Relaxed structures from a DFT study of an O vacancy holding one H in amorphous InGaZnO4 of low density (4.75 g/cm³)

They can include metastable forms and reference structures, such as a clean host or a free molecule. Learned potentials proposed many of the starting structures, and made any amorphous part.

A periodic cell (Ga24HIn24O95Zn24, charge +1), relaxed in r2SCAN:
168
Lattice="13.7735 0 0 0 13.7735 0 0 0 13.7735" pbc="T T T"
O 8.627 8.481 0.002
O 3.496 9.83 0.036
O 11.879 10.543 0.003
O 0.903 12.281 0.142
Ga 13.15 1.534 0.189
O 11.959 0.139 0.3
O 2.579 7.045 0.322
O 8.64 2.201 0.446
O 5.722 7.763 0.36
O 5.425 2.803 0.591
O 9.875 5.419 0.583
Ga 1.9 10.793 0.604
Ga 2.61 5.203 0.663
In 10.574 8.952 0.691
Ga 7.5 7.158 0.803
Zn 12.578 12.13 0.794
Zn 4.76 1.042 0.943
O 3.033 0.283 1.028
O 6.77 10.871 1.008
Zn 7.004 12.723 1.065
O 12.371 4.868 1.322
O 7.249 5.352 1.471
In 4.066 7.696 1.641
O 8.781 13.345 1.808
O 13.347 2.087 1.92
O 4.062 5.353 1.896
Zn 5.609 4.175 1.95
O 1.522 4.581 2.102
Ga 10.913 5.759 2.077
O 6.131 0.374 2.249
Ga 13.602 3.898 2.301
O 11.062 7.559 2.275
O 9.789 10.07 2.348
O 2.372 11.354 2.295
In 8.056 1.44 2.363
Zn 7.66 9.969 2.425
O 7.654 7.992 2.58
O 11.929 12.514 2.624
O 4.872 9.44 2.817
In 2.396 13.535 2.903
Zn 12.723 0.446 2.981
In 9.97 12.053 3.003
O 7.064 3.129 3.097
Zn 8.108 4.801 3.215
Ga 3.799 10.849 3.294
O 10.025 4.883 3.465
O 3.14 7.43 3.473
Zn 10.04 8.477 3.51
O 3.715 1.372 3.699
In 2.647 5.433 3.661
O 0.639 13.765 3.829
Ga 5.247 0.328 3.877
O 13.017 4.171 4.005
O 4.159 12.572 3.952
O 7.975 11.017 4.125
O 9.42 2.018 4.233
Ga 7.482 7.493 4.359
In 11.141 3.453 4.506
O 6.924 5.796 4.46
O 3.987 4.117 4.629
O 12.068 1.293 4.735
In 4.384 8.535 4.714
O 6.724 0.501 4.941
Zn 7.556 2.364 4.917
O 9.077 8.153 5.045
O 9.72 12.896 4.97
Ga 3.236 2.498 5.107
O 3.36 10.286 5.051
Zn 7.751 12.692 5.124
Ga 10.393 0.749 5.288
O 1.461 5.739 5.364
O 1.436 2.584 5.471
O 6.467 8.646 5.553
In 0.336 0.792 5.716
In 5.521 4.916 5.772
In 8.246 9.895 5.889
Zn 3.214 11.954 5.905
In 0.192 4.234 5.961
O 4.43 6.98 6.053
O 6.738 3.311 6.241
O 11.906 3.812 6.432
O 1.917 13.324 6.406
O 4.043 1.674 6.534
Zn 2.686 6.396 6.634
O 7.425 11.708 6.936
O 10.216 1.463 7.014
Zn 5.757 2.071 7.282
In 5.834 7.726 7.444
O 4.319 12.703 7.388
Ga 3.128 0.4 7.504
O 13.306 1.492 7.559
O 3.529 4.822 7.643
O 9.478 9.779 7.582
Ga 11.708 2.439 7.653
O 6.074 5.566 7.667
O 6.821 0.569 7.935
Ga 6.063 12.693 7.857
Zn 8.672 0.958 8
O 0.639 4.259 8.146
O 2.18 7.136 8.383
O 7.637 7.542 8.412
In 8.799 11.37 8.641
Zn 0.875 2.232 8.808
O 4.941 9.004 8.805
Ga 2.111 5.208 8.882
O 2.451 1.14 9.014
O 5.601 2.943 9.032
Ga 4.82 4.613 9.039
Ga 7.389 5.788 8.952
Zn 9.112 8.516 9.042
O 9.399 13.186 9.103
O 12.614 6.845 9.222
H 6.204 11.782 9.221
O 11.475 3.171 9.352
O 8.896 5.05 9.502
Zn 3.43 8.162 9.61
In 0.564 7.878 9.74
In 13.065 4.812 9.802
O 8.399 1.834 9.862
Zn 9.651 3.399 10.142
O 3.285 4.429 10.149
Ga 6.509 1.916 10.214
O 5.956 5.68 10.166
In 6.078 10.068 10.185
O 8.196 10.082 10.169
O 5.447 0.399 10.527
O 1.165 5.882 10.505
Zn 3.484 1.031 10.597
O 0.232 2.894 10.571
O 2.027 9.086 10.572
Ga 9.333 0.346 10.652
O 9.581 7.674 10.756
Zn 12.324 2.092 10.976
O 13.005 9.041 11.007
In 11.636 7.438 11.06
O 10.966 0.846 11.233
Zn 8.978 5.825 11.302
O 11.953 5.415 11.448
O 3.657 7.149 11.379
Ga 2.781 5.447 11.61
O 6.346 8.659 11.724
O 5.457 11.236 11.799
O 6.537 2.783 11.89
Zn 8.329 8.7 11.883
O 3.195 13.238 11.931
Zn 1.581 2.839 12.047
O 9.559 4.028 12.029
In 5.636 6.614 12.044
Ga 5.04 13.008 11.951
O 3.461 2.269 12.059
O 8.628 0.105 12.316
In 2.407 8.48 12.541
Ga 4.865 3.254 12.652
O 7.584 6.104 12.702
O 4.4 5.024 12.754
Ga 12.964 9.403 12.823
O 1.775 4.57 12.932
O 0.857 1.259 12.953
Zn 7.227 1.302 12.974
O 11.954 2.595 13
O 11.8 7.928 13.126
In 11.415 4.59 13.196
In 10.291 1.028 13.284
Ga 2.03 13.646 13.295
In 5.614 9.866 13.437
O 5.917 13.697 13.431
O 0.859 9.449 13.6
In 8.22 4.257 13.664

A periodic cell (Ga24HIn24O95Zn24, charge +1), relaxed in HSE06:
168
Lattice="13.7735 0 0 0 13.7735 0 0 0 13.7735" pbc="T T T"
O 8.65 8.466 0.015
O 0.898 12.28 0.114
Ga 13.139 1.536 0.195
O 11.94 0.152 0.277
O 2.58 7.069 0.341
O 8.645 2.208 0.436
O 5.715 7.771 0.368
O 5.402 2.796 0.57
O 9.904 5.403 0.589
Ga 1.886 10.798 0.59
Ga 2.558 5.234 0.695
In 10.588 8.946 0.7
Ga 7.49 7.171 0.805
Zn 12.553 12.138 0.77
Zn 4.751 1.029 0.923
O 3.014 0.284 1.037
O 6.766 10.852 1.003
Zn 6.991 12.707 1.065
O 12.384 4.871 1.325
O 7.261 5.352 1.454
In 4.079 7.66 1.658
O 8.755 13.335 1.849
O 13.337 2.088 1.922
Zn 5.612 4.185 1.891
O 4.041 5.341 1.887
O 1.498 4.601 2.131
Ga 10.931 5.759 2.084
O 6.113 0.371 2.235
In 8.039 1.431 2.338
Ga 13.588 3.891 2.32
O 11.076 7.559 2.279
O 2.336 11.354 2.287
Zn 7.694 9.969 2.416
O 9.82 10.078 2.357
O 7.634 7.995 2.578
O 11.924 12.53 2.606
O 4.812 9.432 2.817
In 2.397 13.537 2.908
Zn 12.738 0.443 3.014
In 9.984 12.062 3.01
O 7.094 3.116 3.075
Zn 8.115 4.797 3.209
Ga 3.745 10.838 3.295
O 10.038 4.887 3.466
O 3.171 7.392 3.489
Zn 10.101 8.503 3.535
O 3.712 1.359 3.73
In 2.637 5.423 3.685
O 0.661 0.002 3.851
Ga 5.239 0.305 3.864
O 4.138 12.558 3.935
O 13.004 4.154 4.022
O 7.997 11 4.135
O 9.446 2.032 4.263
Ga 7.494 7.499 4.353
In 11.13 3.464 4.53
O 6.935 5.803 4.451
O 3.968 4.121 4.66
In 4.379 8.541 4.716
O 12.085 1.278 4.764
O 6.725 0.477 4.907
Zn 7.553 2.34 4.899
O 9.086 8.156 5.034
O 9.733 12.905 4.962
Ga 3.232 2.49 5.13
O 3.33 10.272 5.053
Zn 7.767 12.679 5.124
Ga 10.407 0.752 5.304
O 1.451 5.733 5.377
O 1.43 2.581 5.491
O 6.473 8.642 5.546
In 0.338 0.789 5.735
In 5.537 4.923 5.745
In 8.251 9.883 5.886
Zn 3.181 11.925 5.934
In 0.19 4.231 5.973
O 4.427 7.009 6.062
O 6.709 3.298 6.201
O 11.909 3.808 6.439
O 1.894 13.305 6.434
O 4.021 1.666 6.563
Zn 2.681 6.412 6.643
O 7.42 11.696 6.938
O 10.225 1.449 7.034
Zn 5.75 2.076 7.282
In 5.839 7.727 7.439
O 4.311 12.687 7.394
Ga 3.116 0.378 7.517
O 13.305 1.492 7.57
O 6.071 5.566 7.634
O 9.484 9.79 7.565
Ga 11.71 2.437 7.662
O 3.518 4.855 7.661
O 6.817 0.561 7.91
Ga 6.059 12.687 7.852
Zn 8.675 0.936 8.019
O 0.64 4.272 8.159
O 7.665 7.52 8.341
O 2.16 7.156 8.39
In 8.791 11.359 8.627
Zn 0.875 2.231 8.82
O 4.969 8.984 8.826
Ga 2.107 5.227 8.897
Ga 7.393 5.782 8.904
O 2.439 1.118 9.022
O 5.619 2.965 9.026
Ga 4.819 4.627 9.031
Zn 9.11 8.507 9.021
O 9.39 13.159 9.119
O 12.62 6.843 9.239
H 6.22 11.786 9.226
O 11.48 3.18 9.354
O 8.875 5.033 9.491
Zn 3.418 8.18 9.611
In 0.559 7.881 9.748
In 13.079 4.822 9.815
O 8.393 1.813 9.87
Zn 9.644 3.392 10.135
O 5.96 5.727 10.121
O 8.188 10.07 10.136
Ga 6.5 1.913 10.204
O 3.296 4.458 10.151
In 6.086 10.063 10.196
O 5.444 0.395 10.52
O 1.176 5.895 10.515
Zn 3.476 1.014 10.605
O 0.234 2.908 10.58
O 2.012 9.081 10.585
Ga 9.335 0.329 10.656
O 9.59 7.67 10.745
Zn 12.324 2.104 10.97
O 12.989 9.042 11
In 11.638 7.437 11.063
O 10.96 0.861 11.22
Zn 8.972 5.819 11.28
O 3.666 7.174 11.399
O 11.98 5.425 11.464
Ga 2.814 5.464 11.618
O 6.36 8.668 11.743
O 5.46 11.23 11.794
O 6.528 2.765 11.875
Zn 8.342 8.679 11.895
Ga 5.043 13.001 11.942
O 3.201 13.243 11.948
O 3.457 2.284 12.039
O 9.571 4.04 12.026
In 5.654 6.62 12.014
Zn 1.581 2.853 12.063
O 8.647 0.106 12.324
In 2.411 8.493 12.548
Ga 4.864 3.257 12.632
O 4.448 5.033 12.71
O 7.589 6.107 12.693
Ga 12.959 9.406 12.813
O 1.81 4.589 12.94
O 0.855 1.272 12.975
Zn 7.231 1.3 12.96
O 11.95 2.605 13.005
O 11.797 7.938 13.12
In 11.435 4.599 13.198
In 10.296 1.057 13.258
Ga 2.02 13.649 13.298
In 5.596 9.867 13.441
O 5.922 13.689 13.419
O 0.852 9.448 13.591
In 8.258 4.276 13.663
O 3.484 9.87 13.77
O 11.867 10.536 13.766

A periodic cell (Ga24HIn24O95Zn24, net moment 1 μB), relaxed in r2SCAN:
168
Lattice="13.7735 0 0 0 13.7735 0 0 0 13.7735" pbc="T T T"
O 8.653 8.44 0.028
O 3.506 9.85 0.039
O 0.896 12.28 0.132
Ga 13.135 1.526 0.205
O 11.935 0.14 0.29
O 2.588 7.063 0.354
O 5.731 7.779 0.375
O 8.609 2.216 0.489
O 5.426 2.816 0.59
O 9.886 5.42 0.61
Ga 1.905 10.809 0.606
Ga 2.625 5.218 0.681
In 10.602 8.93 0.701
Ga 7.499 7.171 0.839
Zn 12.511 12.13 0.812
Zn 4.719 1.052 0.887
O 2.992 0.31 1.029
O 6.79 10.869 0.973
Zn 6.993 12.728 1.027
O 12.376 4.871 1.343
O 7.253 5.378 1.502
In 4.082 7.726 1.663
O 8.745 13.364 1.825
O 13.335 2.088 1.935
O 4.071 5.36 1.918
Zn 5.618 4.182 1.96
O 1.527 4.596 2.124
Ga 10.922 5.771 2.105
O 6.065 0.375 2.185
Ga 13.609 3.899 2.319
O 11.064 7.567 2.321
O 9.837 10.076 2.304
O 2.374 11.377 2.298
In 7.978 1.426 2.409
Zn 7.688 9.985 2.405
O 7.664 8.014 2.615
O 11.879 12.532 2.635
O 4.871 9.476 2.83
In 2.386 13.559 2.914
Zn 12.703 0.442 3.016
In 9.915 12.052 3.04
O 7.071 3.176 3.109
Zn 8.118 4.851 3.242
Ga 3.798 10.883 3.313
O 10.037 4.907 3.497
O 3.172 7.447 3.5
Zn 10.044 8.545 3.533
O 3.69 1.415 3.694
In 2.655 5.456 3.682
Ga 5.23 0.382 3.837
O 0.63 13.772 3.844
O 13.026 4.172 4.028
O 8.081 11.042 4.05
O 4.157 12.613 3.963
O 9.456 2.067 4.299
Ga 7.523 7.574 4.42
In 11.148 3.462 4.529
O 6.99 5.857 4.523
O 6.799 0.615 4.747
O 3.992 4.143 4.657
In 4.416 8.574 4.738
O 12.079 1.286 4.775
Zn 7.618 2.455 4.947
Zn 7.682 12.726 5.042
O 9.686 12.932 4.994
Ga 3.242 2.519 5.133
O 9.091 8.3 5.096
O 3.356 10.313 5.063
Ga 10.396 0.756 5.333
O 1.46 5.755 5.386
O 1.44 2.597 5.496
O 6.471 8.684 5.584
In 0.346 0.797 5.74
In 5.543 4.959 5.768
In 0.196 4.242 5.987
In 8.239 10.043 5.992
Zn 3.274 11.972 5.954
O 4.434 7.004 6.071
O 6.732 3.346 6.257
O 1.929 13.343 6.42
O 4.062 1.665 6.529
O 11.907 3.799 6.46
O 7.067 11.681 6.563
Zn 2.697 6.408 6.657
O 10.237 1.387 7.094
Zn 5.789 2.05 7.271
Ga 3.145 0.408 7.531
In 5.845 7.754 7.464
O 4.302 12.706 7.466
O 13.309 1.489 7.59
Ga 11.702 2.424 7.684
O 3.496 4.818 7.657
O 6.034 5.574 7.69
O 9.405 9.868 7.717
O 6.824 0.517 7.83
Ga 6.106 12.609 7.804
Zn 8.679 0.768 8.02
O 0.631 4.269 8.169
O 2.201 7.157 8.412
O 7.636 7.499 8.434
Zn 0.872 2.242 8.83
Ga 2.106 5.221 8.905
O 5.009 9.019 8.861
O 2.452 1.17 9.025
O 5.585 2.929 9.018
Ga 4.803 4.599 9.037
Ga 7.366 5.751 8.968
Zn 9.07 8.5 9.07
O 12.63 6.839 9.234
H 6.274 11.726 9.166
O 9.126 13.019 9.226
In 9.896 11.13 9.313
O 11.467 3.171 9.377
O 8.856 4.978 9.511
Zn 3.469 8.219 9.639
In 13.057 4.805 9.822
In 0.58 7.875 9.758
O 8.365 1.793 9.862
Ga 6.493 1.918 10.214
Zn 9.622 3.339 10.16
O 3.277 4.423 10.168
O 5.941 5.642 10.19
In 6.259 10.119 10.164
O 8.367 10.03 10.403
O 5.425 0.411 10.511
O 1.167 5.883 10.525
Zn 3.48 1.053 10.61
O 0.213 2.889 10.596
O 2.031 9.097 10.591
Ga 9.253 0.304 10.686
O 9.585 7.584 10.765
Zn 12.291 2.086 10.99
O 13.001 9.047 11.001
In 11.633 7.433 11.063
O 10.903 0.852 11.224
Zn 8.964 5.781 11.304
O 3.657 7.156 11.394
O 11.979 5.417 11.479
Ga 2.787 5.454 11.624
O 6.353 8.658 11.717
O 5.481 11.241 11.767
O 6.519 2.79 11.884
Zn 8.38 8.713 11.925
Ga 5.035 13.001 11.917
O 3.185 13.245 11.928
In 5.648 6.628 12.043
O 3.45 2.28 12.088
Zn 1.568 2.85 12.069
O 9.563 4.001 12.054
O 8.598 0.117 12.38
In 2.423 8.487 12.559
Ga 4.862 3.277 12.652
O 7.575 6.073 12.715
O 4.396 5.045 12.775
Ga 12.979 9.409 12.817
O 0.837 1.262 12.957
Zn 7.199 1.333 13.004
O 11.94 2.59 13.012
O 1.778 4.583 12.955
O 11.832 7.923 13.134
In 11.414 4.591 13.214
In 10.26 1.054 13.3
Ga 2.013 13.646 13.289
In 5.626 9.873 13.398
O 5.888 13.704 13.402
O 0.868 9.453 13.608
In 8.226 4.266 13.7
O 11.882 10.544 13.756

A periodic cell (Ga24HIn24O95Zn24, net moment 1 μB), relaxed in HSE06:
168
Lattice="13.7735 0 0 0 13.7735 0 0 0 13.7735" pbc="T T T"
O 8.668 8.434 0.025
O 0.892 12.271 0.1
Ga 13.123 1.53 0.224
O 11.914 0.155 0.28
O 2.583 7.086 0.371
O 5.721 7.786 0.384
O 8.603 2.228 0.465
O 5.414 2.807 0.568
O 9.909 5.407 0.621
Ga 1.891 10.809 0.591
Ga 2.555 5.251 0.723
In 10.606 8.933 0.703
Ga 7.488 7.19 0.835
Zn 12.47 12.136 0.799
Zn 4.697 1.043 0.852
O 2.968 0.31 1.031
O 6.78 10.849 0.967
Zn 6.973 12.709 1.011
O 12.382 4.878 1.357
O 7.258 5.383 1.478
In 4.09 7.692 1.677
O 13.325 2.089 1.949
Zn 5.615 4.203 1.891
O 4.039 5.348 1.908
O 8.705 13.364 1.856
Ga 10.935 5.784 2.113
O 6.022 0.36 2.162
O 1.489 4.62 2.161
In 7.906 1.416 2.347
O 11.077 7.579 2.318
O 9.858 10.093 2.304
O 2.341 11.372 2.288
Ga 13.582 3.892 2.353
Zn 7.723 9.99 2.393
O 7.653 8.019 2.607
O 11.861 12.546 2.626
O 4.81 9.465 2.832
In 2.384 13.556 2.911
Zn 12.716 0.431 3.064
O 7.108 3.167 3.081
In 9.912 12.071 3.052
Zn 8.123 4.858 3.226
Ga 3.745 10.87 3.315
O 10.043 4.944 3.509
O 3.196 7.41 3.512
Zn 10.093 8.576 3.549
O 3.683 1.402 3.718
In 2.64 5.446 3.71
Ga 5.213 0.358 3.824
O 4.131 12.598 3.947
O 0.656 13.77 3.866
O 13.005 4.159 4.06
O 8.113 11.041 4.055
O 9.513 2.12 4.39
Ga 7.528 7.582 4.408
O 6.989 5.867 4.503
In 11.123 3.518 4.585
O 6.799 0.599 4.695
O 3.969 4.144 4.684
In 4.404 8.577 4.74
O 12.12 1.247 4.828
Zn 7.632 2.43 4.922
O 9.694 12.966 4.988
O 9.093 8.306 5.08
O 3.324 10.296 5.065
Zn 7.701 12.728 5.051
Ga 3.236 2.508 5.152
Ga 10.428 0.77 5.371
O 1.449 5.745 5.404
O 1.434 2.588 5.519
O 6.469 8.681 5.571
In 5.555 4.958 5.737
In 0.344 0.788 5.764
In 0.201 4.231 6.013
In 8.24 10.038 5.983
Zn 3.221 11.937 5.984
O 4.429 7.027 6.078
O 6.701 3.325 6.203
O 11.917 3.803 6.493
O 1.899 13.319 6.46
O 4.042 1.652 6.551
O 7.067 11.668 6.554
Zn 2.693 6.42 6.668
O 10.262 1.367 7.139
Zn 5.787 2.047 7.261
Ga 3.134 0.385 7.543
In 5.854 7.747 7.451
O 4.293 12.686 7.464
O 13.317 1.492 7.613
O 6.036 5.566 7.649
Ga 11.714 2.42 7.711
O 3.489 4.845 7.676
O 9.418 9.873 7.692
O 6.828 0.501 7.799
Ga 6.099 12.599 7.785
Zn 8.685 0.741 8.042
O 0.64 4.278 8.191
O 7.678 7.465 8.337
O 2.187 7.172 8.422
Zn 0.878 2.239 8.852
Ga 2.11 5.237 8.924
Ga 7.377 5.739 8.909
O 5.044 8.989 8.876
O 2.451 1.151 9.034
O 5.611 2.947 9.004
Ga 4.808 4.61 9.026
Zn 9.067 8.485 9.038
H 6.272 11.722 9.162
O 9.148 13 9.249
O 12.643 6.831 9.255
In 9.901 11.112 9.294
O 11.48 3.181 9.395
O 8.84 4.955 9.496
Zn 3.464 8.232 9.639
In 13.08 4.811 9.845
In 0.581 7.875 9.768
O 8.363 1.77 9.872
O 5.953 5.691 10.134
Ga 6.489 1.914 10.199
Zn 9.621 3.33 10.157
O 3.299 4.447 10.172
In 6.263 10.119 10.17
O 8.363 10.007 10.366
O 5.424 0.407 10.502
O 1.188 5.894 10.541
Zn 3.477 1.039 10.619
O 0.223 2.9 10.614
O 2.023 9.093 10.6
Ga 9.264 0.289 10.697
O 9.601 7.577 10.746
Zn 12.297 2.1 11.002
O 12.993 9.04 10.998
In 11.639 7.428 11.067
O 10.898 0.874 11.226
Zn 8.959 5.778 11.276
O 3.668 7.179 11.414
O 12.02 5.428 11.507
Ga 2.827 5.467 11.637
O 6.362 8.667 11.731
O 5.487 11.237 11.762
O 6.511 2.776 11.861
Zn 8.391 8.701 11.913
Ga 5.035 12.993 11.904
O 3.189 13.249 11.94
In 5.67 6.634 12.005
O 3.451 2.288 12.078
Zn 1.571 2.859 12.096
O 9.579 4.02 12.05
O 8.619 0.112 12.391
Ga 4.866 3.281 12.631
In 2.426 8.499 12.562
O 4.455 5.053 12.725
O 7.581 6.076 12.699
Ga 12.974 9.409 12.81
O 0.829 1.272 12.984
Zn 7.203 1.329 12.973
O 11.936 2.603 13.032
O 1.819 4.598 12.966
O 11.822 7.935 13.128
In 11.431 4.602 13.223
In 10.264 1.081 13.285
Ga 1.997 13.643 13.286
In 5.607 9.869 13.397
O 5.892 13.701 13.381
O 0.86 9.446 13.601
In 8.258 4.288 13.692
O 11.869 10.54 13.743
O 3.494 9.884 13.771

A periodic cell (Ga24HIn24O95Zn24, charge -1), relaxed in r2SCAN:
168
Lattice="13.7735 0 0 0 13.7735 0 0 0 13.7735" pbc="T T T"
O 8.633 8.435 0.024
O 3.504 9.85 0.047
O 11.894 10.532 0.001
O 0.897 12.272 0.119
Ga 13.134 1.537 0.205
O 11.924 0.158 0.279
O 2.59 7.065 0.361
O 5.721 7.771 0.384
O 8.594 2.212 0.501
O 5.401 2.817 0.604
O 9.891 5.418 0.615
Ga 1.901 10.806 0.612
Ga 2.64 5.22 0.679
In 10.582 8.927 0.686
Ga 7.489 7.164 0.835
Zn 12.468 12.141 0.805
Zn 4.704 1.045 0.859
O 2.977 0.309 1.025
O 6.777 10.861 0.964
Zn 6.984 12.719 1.006
O 12.387 4.889 1.342
O 7.255 5.373 1.509
In 4.079 7.742 1.669
O 8.717 13.355 1.834
O 13.335 2.095 1.937
O 4.075 5.364 1.927
Zn 5.621 4.182 1.97
O 1.533 4.598 2.124
Ga 10.926 5.779 2.106
O 6.03 0.357 2.159
Ga 13.613 3.908 2.317
O 11.069 7.575 2.315
O 9.833 10.079 2.289
O 2.364 11.38 2.306
In 7.939 1.407 2.423
Zn 7.681 9.98 2.397
O 7.648 8.011 2.608
O 11.851 12.549 2.631
O 4.863 9.488 2.839
In 2.379 13.563 2.914
Zn 12.69 0.449 3.018
In 9.891 12.051 3.048
O 7.07 3.179 3.11
Zn 8.124 4.851 3.243
Ga 3.786 10.887 3.324
O 10.045 4.915 3.5
O 3.177 7.453 3.511
Zn 10.047 8.555 3.527
O 3.683 1.42 3.695
In 2.662 5.459 3.683
O 0.62 0.002 3.84
Ga 5.222 0.384 3.821
O 13.032 4.173 4.029
O 8.088 11.046 4.033
O 4.146 12.619 3.97
O 9.465 2.087 4.314
Ga 7.532 7.572 4.415
In 11.151 3.468 4.534
O 6.999 5.852 4.528
O 6.829 0.635 4.667
O 3.995 4.145 4.66
O 12.076 1.284 4.78
In 4.425 8.582 4.75
Zn 7.636 2.473 4.957
Zn 7.659 12.727 5.042
O 9.662 12.949 4.998
Ga 3.249 2.522 5.141
O 9.094 8.3 5.08
O 3.343 10.314 5.071
Ga 10.388 0.764 5.349
O 1.469 5.756 5.391
O 1.445 2.598 5.5
O 6.471 8.675 5.57
In 0.338 0.802 5.739
In 5.544 4.966 5.779
In 0.201 4.243 5.991
In 8.236 10.063 5.999
Zn 3.28 11.972 5.968
O 4.447 7.004 6.08
O 6.713 3.339 6.253
O 1.92 13.352 6.415
O 4.071 1.662 6.531
O 11.912 3.805 6.463
O 6.906 11.647 6.453
Zn 2.713 6.405 6.661
O 10.234 1.393 7.104
Zn 5.811 2.026 7.28
Ga 3.134 0.416 7.531
In 5.885 7.759 7.463
O 4.273 12.71 7.489
O 13.308 1.5 7.589
O 6.854 0.476 7.749
Ga 11.694 2.429 7.689
O 3.511 4.805 7.654
O 6.055 5.574 7.699
O 9.339 9.959 7.714
Ga 6.091 12.585 7.781
Zn 8.713 0.658 8.052
O 0.639 4.273 8.167
O 2.227 7.147 8.419
O 7.673 7.496 8.438
Zn 0.864 2.253 8.832
Ga 2.12 5.213 8.905
O 5.029 9.021 8.851
O 2.446 1.185 9.024
O 5.592 2.915 9.02
Ga 4.823 4.596 9.034
Ga 7.389 5.76 8.983
Zn 9.04 8.616 9.079
O 12.653 6.854 9.213
H 6.254 11.747 9.153
O 9.187 12.949 9.236
O 11.472 3.187 9.376
In 10.22 11.08 9.39
O 8.84 4.92 9.53
Zn 3.503 8.219 9.646
In 13.05 4.824 9.816
In 0.609 7.87 9.764
O 8.355 1.741 9.884
Ga 6.504 1.919 10.227
Zn 9.611 3.282 10.183
O 3.293 4.418 10.167
O 5.947 5.639 10.194
In 6.294 10.125 10.152
O 8.354 10.028 10.439
O 5.418 0.418 10.499
O 1.175 5.87 10.522
Zn 3.484 1.067 10.604
O 0.216 2.901 10.598
O 2.066 9.104 10.586
Ga 9.259 0.221 10.69
O 9.56 7.565 10.762
Zn 12.293 2.107 10.991
In 11.608 7.485 11.012
O 13.071 9.006 11.039
O 10.866 0.925 11.221
Zn 8.985 5.769 11.305
O 3.651 7.143 11.399
O 11.966 5.458 11.46
Ga 2.787 5.446 11.623
O 6.314 8.646 11.72
O 5.465 11.238 11.75
O 6.518 2.786 11.899
Zn 8.375 8.733 11.919
Ga 5.029 12.995 11.895
O 3.179 13.254 11.917
In 5.649 6.624 12.046
O 3.449 2.282 12.091
Zn 1.566 2.852 12.072
O 9.576 3.985 12.069
O 8.614 0.095 12.401
In 2.425 8.489 12.558
Ga 4.862 3.277 12.662
O 7.571 6.054 12.722
O 4.39 5.042 12.787
Ga 12.983 9.385 12.841
O 0.834 1.261 12.956
Zn 7.212 1.315 12.995
O 11.961 2.622 13.018
O 1.777 4.583 12.96
O 11.804 7.921 13.119
In 11.427 4.629 13.202
In 10.256 1.101 13.286
Ga 2.006 13.639 13.28
In 5.623 9.866 13.378
O 5.881 13.703 13.38
O 0.872 9.435 13.636
In 8.231 4.261 13.706
